Relaxed point defects in Zr2Sc6WC8 (C2/m)

Each is one defect in a periodic cell, named by the atoms that it adds and removes. Nearby atoms may have rearranged, and its site needn't be the most stable one. Unless it was free, the lattice is the bulk crystal's, which may come from another functional.

One interstitial He atom (C8HeSc6WZr2), relaxed in r2SCAN with the lattice free:
18
Lattice="5.6908 0 0.0239 8.5361 4.9974 0.0359 -5.6709 0.0001 8.0009" pbc="T T T"
C 2.895 1.555 0.098
C 5.74 3.284 0.11
He 8.595 4.917 0.136
Sc 4.72 1.774 1.487
Sc 7.565 3.065 1.499
Zr 10.735 4.918 1.527
C 0.934 1.449 2.774
C 9.47 3.39 2.81
C 6.825 4.918 2.766
W 8.595 4.918 3.939
Sc 2.898 1.612 4.07
Sc 5.744 3.227 4.082
C -0.866 1.499 5.359
C 1.979 3.34 5.371
C 4.729 4.918 5.386
Sc 1.07 1.737 6.586
Sc 3.915 3.102 6.598
Zr 6.516 4.918 6.567
